Relaxed surfaces of Zr4N8Sc3Cs (P3m1)

Miller indices refer to the conventional cell with roughly a = 3.3 Å, c = 22.8 Å. A slab's termination, or an adsorbate's site, needn't be the most stable one. Unless it was free, the lattice is the bulk crystal's, which may come from another functional.

A (0001) slab (2 Cs, 16 N, 6 Sc and 8 Zr atoms), relaxed in r2SCAN with the first 22 atoms held:
32
Lattice="3.2569 0 0 0 5.6412 0 0 0 39.1844" pbc="T T F"
N 1.628 0.94 13.047
N 0 3.761 13.047
Sc 0 1.88 14.33
Sc 1.628 4.701 14.33
N 0 0 15.608
N 1.628 2.821 15.608
Sc 1.628 0.94 16.896
Sc 0 3.761 16.896
N 0 1.88 18.167
N 1.628 4.701 18.167
Zr 0 0 19.543
Zr 1.628 2.821 19.543
N 0 1.88 20.947
N 1.628 4.701 20.947
Zr 1.628 0.94 22.135
Zr 0 3.761 22.135
N 0 0 23.492
N 1.628 2.821 23.492
Sc 0 1.88 24.805
Sc 1.628 4.701 24.805
N 1.628 0.94 26.05
N 0 3.761 26.05
Cs 1.628 0.832 8.399
N 0 1.855 10.607
N 1.628 4.725 10.655
Zr 1.628 2.832 11.549
Zr 0 5.628 11.635
Zr 1.628 2.81 27.495
Zr 0 0.01 27.573
N 0 1.903 28.45
N 1.628 4.678 28.497
Cs 0 3.667 30.784

A (0001) slab (1 Cs, 8 N, 3 Sc and 4 Zr atoms), relaxed in r2SCAN with the first 9 atoms held:
16
Lattice="3.2569 0 0 -1.6285 2.8206 0 0 0 36.672" pbc="T T F"
N 1.628 0.94 13.047
Sc 0 1.88 14.33
N 0 0 15.608
Sc 1.628 0.94 16.896
N 0 1.88 18.167
Zr 0 0 19.543
N 0 1.88 20.947
Zr 1.628 0.94 22.135
N 0 0 23.492
Cs 1.628 0.94 8.388
N 0 1.88 10.592
Zr 0 0 11.652
Sc 0 1.88 24.95
N 1.628 0.94 26.009
Zr 0 0 27.663
N 0 1.88 28.42
